Relaxed crystal structures

Dy3Co6Sn5 (Immm), relaxed in r2SCAN:
{"group": "Immm", "cell": {"a": 4.239, "b": 9.764, "c": 12.504}, "sites": [["Dy", "2a", 0, 0, 0], ["Dy", "4i", 0, 0, 0.3181], ["Co", "4h", 0, 0.2061, 0.5], ["Co", "8l", 0, 0.2741, 0.1077], ["Sn", "2d", 0.5, 0, 0.5], ["Sn", "8l", 0, 0.3447, 0.322]]}

Tb3Ni6Sn5 (Immm), relaxed in r2SCAN:
{"group": "Immm", "cell": {"a": 4.32, "b": 9.582, "c": 12.313}, "sites": [["Tb", "2a", 0, 0, 0], ["Tb", "4i", 0, 0, 0.3129], ["Ni", "4h", 0, 0.183, 0.5], ["Ni", "8l", 0, 0.2778, 0.1153], ["Sn", "2d", 0.5, 0, 0.5], ["Sn", "8l", 0, 0.3416, 0.3304]]}

Ce3Ni6Ga5 (Immm), relaxed in r2SCAN:
{"group": "Immm", "cell": {"a": 4.236, "b": 8.793, "c": 12.109}, "sites": [["Ce", "2a", 0, 0, 0], ["Ce", "4i", 0, 0, 0.3152], ["Ni", "4h", 0, 0.1978, 0.5], ["Ni", "8l", 0, 0.2724, 0.1133], ["Ga", "2d", 0.5, 0, 0.5], ["Ga", "8l", 0, 0.3425, 0.3244]]}

Dy3Co6Ge5 (Immm), relaxed in r2SCAN:
{"group": "Immm", "cell": {"a": 4.069, "b": 9.116, "c": 11.825}, "sites": [["Dy", "2a", 0, 0, 0], ["Dy", "4i", 0, 0, 0.3102], ["Co", "4h", 0, 0.2083, 0.5], ["Co", "8l", 0, 0.2748, 0.1157], ["Ge", "2d", 0.5, 0, 0.5], ["Ge", "8l", 0, 0.3466, 0.3257]]}

Dy3Fe6Ge5 (Immm), relaxed in r2SCAN:
{"group": "Immm", "cell": {"a": 4.087, "b": 9.554, "c": 11.88}, "sites": [["Dy", "2a", 0, 0, 0], ["Dy", "4i", 0, 0, 0.3061], ["Fe", "4h", 0, 0.2017, 0.5], ["Fe", "8l", 0, 0.2751, 0.1166], ["Ge", "2d", 0.5, 0, 0.5], ["Ge", "8l", 0, 0.3547, 0.332]]}
